Relaxed structures: Cmm2 V2MoO8(010) on P42/nmc ZrO2(100)

4 cells of V2MoO8(010) on 3 of ZrO2(100), with [100] along [010]; the film is strained by −1.6% and −2.5% in the plane and +0.9% along its normal. The learned potential PET-MAD placed the film on the substrate, for up to three pairs of terminations. DFT then relaxed up to 6 Å on each side of the interface, with the rest of the substrate held and the rest of the film rigid, and the same atoms of each slab alone.

The interface (12 Mo, 162 O, 24 V and 33 Zr atoms), relaxed in r2SCAN+rVV10:
231
Lattice="3.5958 0 0 0 15.6035 0 0 0 60.48" pbc="T T F"
O 1.797 0.977 6.54
O 1.797 6.178 6.54
O 1.797 11.379 6.54
O 1.797 3.429 6.595
O 1.797 8.63 6.595
O 1.797 13.831 6.595
Zr 0 2.107 6.879
Zr 0 7.309 6.879
Zr 0 12.51 6.879
Zr 1.799 4.759 8.145
Zr 1.799 9.96 8.145
Zr 1.799 15.161 8.145
O 0.001 0.749 8.398
O 3.594 3.389 8.432
O 0.001 5.951 8.398
O 3.594 8.59 8.432
O 0.001 11.152 8.398
O 3.594 13.791 8.432
O 1.795 4.185 10.208
O 1.795 9.387 10.208
O 1.795 14.588 10.208
O 1.799 1.598 10.363
Zr 0.003 2.546 10.366
O 1.799 6.799 10.363
Zr 0.003 7.747 10.366
O 1.799 12 10.363
Zr 0.003 12.949 10.366
Zr 1.798 0 12.05
O 0 1.041 12.05
O 0 3.642 12.05
Zr 1.798 5.201 12.05
O 0 6.242 12.05
O 0 8.843 12.05
Zr 1.798 10.402 12.05
O 0 11.443 12.05
O 0 14.044 12.05
O 1.798 1.56 13.848
Zr 0 2.601 13.848
O 1.798 4.16 13.848
O 1.798 6.761 13.848
Zr 0 7.802 13.848
O 1.798 9.361 13.848
O 1.798 11.962 13.848
Zr 0 13.003 13.848
O 1.798 14.562 13.848
Zr 1.798 0 15.646
O 0 1.041 15.646
O 0 3.642 15.646
Zr 1.798 5.201 15.646
O 0 6.242 15.646
O 0 8.843 15.646
Zr 1.798 10.402 15.646
O 0 11.443 15.646
O 0 14.044 15.646
O 1.798 1.56 17.444
Zr 0 2.601 17.444
O 1.798 4.16 17.444
O 1.798 6.761 17.444
Zr 0 7.802 17.444
O 1.798 9.361 17.444
O 1.798 11.962 17.444
Zr 0 13.003 17.444
O 1.798 14.562 17.444
Zr 1.798 0 19.242
O 0 1.041 19.242
O 0 3.642 19.242
Zr 1.798 5.201 19.242
O 0 6.242 19.242
O 0 8.843 19.242
Zr 1.798 10.402 19.242
O 0 11.443 19.242
O 0 14.044 19.242
O 1.799 6.799 20.935
O 1.797 1.574 21.012
Zr 3.595 2.565 21.012
Zr 0.002 7.765 20.963
O 1.799 11.974 21.036
Zr 0.001 12.973 20.96
O 1.798 14.575 21.005
O 1.798 4.159 21.073
O 1.797 9.407 21.092
O 0.002 6.087 22.731
O 0 13.994 22.742
O 0 8.8 22.816
O 3.593 0.97 22.87
O 0.001 3.517 22.94
Zr 1.795 15.448 22.917
Zr 1.8 4.968 23.01
O 0.003 11.367 22.985
Zr 1.8 10.206 23.073
O 1.8 6.472 24.447
Zr 0.001 7.528 24.36
Zr 0.011 12.878 24.449
O 1.799 14.193 24.475
Zr 3.59 2.329 24.619
O 1.793 1.271 24.661
O 1.796 8.92 24.686
O 1.804 3.807 24.812
O 1.801 11.726 24.822
O 3.584 0.21 26.405
O 3.59 3.695 26.521
O 3.588 7.943 26.466
O 0 11.888 26.547
V 1.737 4.189 26.78
O 1.745 5.771 26.797
V 1.868 0.408 26.94
V 1.853 12.091 26.924
O 1.79 13.699 26.872
V 1.79 8.367 26.951
O 1.778 9.943 27.135
O 1.807 2 27.158
O 1.807 7.837 28.563
O 1.838 15.556 28.622
O 1.812 4.069 28.657
O 1.831 11.896 28.687
O 1.8 1.999 30.43
O 0.018 7.734 30.415
Mo 1.776 0.304 30.534
Mo 1.855 4.233 30.469
O 1.804 9.786 30.473
Mo 1.751 12.034 30.54
O 0.002 15.52 30.51
O 0.028 3.81 30.588
O 1.83 5.953 30.564
Mo 1.814 8.085 30.562
O 3.59 11.596 30.566
O 1.774 13.734 30.603
O 1.822 0.099 32.417
O 1.822 4 32.417
O 1.822 7.901 32.417
O 1.822 11.802 32.417
V 1.822 0.449 34.154
O 1.824 2.022 34.157
V 1.822 4.35 34.154
O 1.824 5.923 34.157
V 1.822 8.25 34.154
O 1.824 9.824 34.157
V 1.822 12.151 34.154
O 1.824 13.724 34.157
O 0.026 0.116 34.583
O 0.026 4.017 34.583
O 0.026 7.918 34.583
O 0.026 11.819 34.583
O 1.824 0.119 36.166
O 1.824 4.02 36.166
O 1.824 7.921 36.166
O 1.824 11.822 36.166
V 0.026 0.452 36.592
O 0.025 2.026 36.585
V 0.026 4.353 36.592
O 0.025 5.926 36.585
V 0.026 8.254 36.592
O 0.025 9.827 36.585
V 0.026 12.155 36.592
O 0.025 13.728 36.585
O 0.023 0.101 38.33
O 0.023 4.002 38.33
O 0.023 7.903 38.33
O 0.023 11.803 38.33
Mo 0.033 0.373 40.217
O 0.03 2.06 40.216
O 1.825 3.857 40.22
Mo 0.033 4.274 40.217
O 0.03 5.961 40.216
O 1.825 7.758 40.22
Mo 0.033 8.175 40.217
O 0.03 9.862 40.216
O 1.825 11.659 40.22
Mo 0.033 12.076 40.217
O 0.03 13.763 40.216
O 1.825 15.56 40.22
O 0.024 0.099 42.104
O 0.024 4 42.104
O 0.024 7.901 42.104
O 0.024 11.802 42.104
V 0.024 0.449 43.841
O 0.026 2.022 43.844
V 0.024 4.35 43.841
O 0.026 5.923 43.844
V 0.024 8.25 43.841
O 0.026 9.824 43.844
V 0.024 12.151 43.841
O 0.026 13.724 43.844
O 1.824 0.116 44.27
O 1.824 4.017 44.27
O 1.824 7.918 44.27
O 1.824 11.819 44.27
O 0.026 0.119 45.853
O 0.026 4.02 45.853
O 0.026 7.921 45.853
O 0.026 11.822 45.853
V 1.824 0.452 46.279
O 1.823 2.026 46.272
V 1.824 4.353 46.279
O 1.823 5.926 46.272
V 1.824 8.254 46.279
O 1.823 9.827 46.272
V 1.824 12.155 46.279
O 1.823 13.728 46.272
O 1.821 0.101 48.017
O 1.821 4.002 48.017
O 1.821 7.903 48.017
O 1.821 11.803 48.017
Mo 1.814 0.348 49.899
O 1.818 2.044 49.899
O 0.021 3.837 49.904
Mo 1.814 4.249 49.899
O 1.818 5.945 49.899
O 0.021 7.737 49.904
Mo 1.814 8.149 49.899
O 1.818 9.846 49.899
O 0.021 11.638 49.904
Mo 1.814 12.05 49.899
O 1.818 13.747 49.899
O 0.021 15.539 49.904
O 1.822 0.097 51.794
O 1.822 3.998 51.794
O 1.822 7.899 51.794
O 1.822 11.799 51.794
V 1.825 0.235 53.525
V 1.825 4.136 53.525
V 1.825 8.037 53.525
V 1.825 11.938 53.525
O 1.826 1.821 53.787
O 1.826 5.722 53.787
O 1.826 9.623 53.787
O 1.826 13.524 53.787
O 0.027 3.806 53.921
O 0.027 7.707 53.921
O 0.027 11.608 53.921
O 0.027 15.509 53.921

The strained slab of Cmm2 V2MoO8(010) alone (12 Mo, 96 O and 24 V atoms), relaxed in r2SCAN+rVV10:
132
Lattice="3.5958 0 0 0 15.6035 0 0 0 40.96" pbc="T T F"
O 3.483 3.868 6.727
O 3.482 7.769 6.727
O 3.485 11.67 6.727
O 3.484 15.571 6.727
O 1.713 1.88 6.976
O 1.711 5.781 6.976
O 1.711 9.681 6.976
O 1.714 13.582 6.976
V 1.859 0.284 7.189
V 1.858 4.186 7.189
V 1.858 8.086 7.189
V 1.86 11.987 7.189
O 1.829 0.109 8.932
O 1.829 4.009 8.932
O 1.828 7.91 8.932
O 1.83 11.811 8.932
Mo 1.742 0.353 10.816
O 1.778 2.054 10.798
O 3.587 3.848 10.844
Mo 1.742 4.254 10.816
O 1.777 5.955 10.798
O 3.587 7.749 10.844
Mo 1.742 8.155 10.816
O 1.777 9.856 10.798
O 3.588 11.65 10.844
Mo 1.743 12.056 10.816
O 1.778 13.756 10.798
O 3.588 15.551 10.844
O 1.825 0.127 12.7
O 1.825 4.028 12.7
O 1.825 7.929 12.7
O 1.825 11.83 12.7
V 1.825 0.477 14.438
O 1.827 2.05 14.44
V 1.825 4.378 14.438
O 1.827 5.951 14.44
V 1.825 8.278 14.438
O 1.827 9.852 14.44
V 1.825 12.179 14.438
O 1.827 13.753 14.44
O 0.029 0.144 14.866
O 0.029 4.045 14.866
O 0.029 7.946 14.866
O 0.029 11.847 14.866
O 1.827 0.147 16.45
O 1.827 4.048 16.45
O 1.827 7.949 16.45
O 1.827 11.85 16.45
V 0.029 0.48 16.876
O 0.029 2.054 16.869
V 0.029 4.381 16.876
O 0.029 5.955 16.869
V 0.029 8.282 16.876
O 0.029 9.855 16.869
V 0.029 12.183 16.876
O 0.029 13.756 16.869
O 0.026 0.129 18.614
O 0.026 4.03 18.614
O 0.026 7.931 18.614
O 0.026 11.832 18.614
Mo 0.036 0.401 20.5
O 0.033 2.088 20.499
O 1.829 3.885 20.503
Mo 0.036 4.302 20.5
O 0.033 5.989 20.499
O 1.829 7.786 20.503
Mo 0.036 8.203 20.5
O 0.033 9.89 20.499
O 1.829 11.687 20.503
Mo 0.036 12.104 20.5
O 0.033 13.791 20.499
O 1.829 15.588 20.503
O 0.027 0.127 22.387
O 0.027 4.028 22.387
O 0.027 7.929 22.387
O 0.027 11.83 22.387
V 0.027 0.477 24.125
O 0.029 2.05 24.127
V 0.027 4.378 24.125
O 0.029 5.951 24.127
V 0.027 8.278 24.125
O 0.029 9.852 24.127
V 0.027 12.179 24.125
O 0.029 13.753 24.127
O 1.827 0.144 24.553
O 1.827 4.045 24.553
O 1.827 7.946 24.553
O 1.827 11.847 24.553
O 0.029 0.147 26.137
O 0.029 4.048 26.137
O 0.029 7.949 26.137
O 0.029 11.85 26.137
V 1.827 0.48 26.563
O 1.827 2.054 26.555
V 1.827 4.381 26.563
O 1.827 5.955 26.555
V 1.827 8.282 26.563
O 1.827 9.855 26.555
V 1.827 12.183 26.563
O 1.827 13.756 26.555
O 1.824 0.129 28.301
O 1.824 4.03 28.301
O 1.824 7.931 28.301
O 1.824 11.832 28.301
Mo 1.817 0.376 30.182
O 1.821 2.072 30.183
O 0.024 3.865 30.188
Mo 1.817 4.277 30.182
O 1.821 5.973 30.183
O 0.024 7.766 30.188
Mo 1.817 8.178 30.182
O 1.821 9.874 30.183
O 0.024 11.666 30.188
Mo 1.817 12.079 30.182
O 1.821 13.775 30.183
O 0.024 15.567 30.188
O 1.825 0.125 32.078
O 1.825 4.026 32.078
O 1.825 7.927 32.078
O 1.825 11.828 32.078
V 1.828 0.263 33.809
V 1.828 4.164 33.809
V 1.828 8.065 33.809
V 1.828 11.966 33.809
O 1.829 1.85 34.07
O 1.829 5.75 34.07
O 1.829 9.651 34.07
O 1.829 13.552 34.07
O 0.03 3.834 34.204
O 0.03 7.735 34.204
O 0.03 11.636 34.204
O 0.03 15.537 34.204
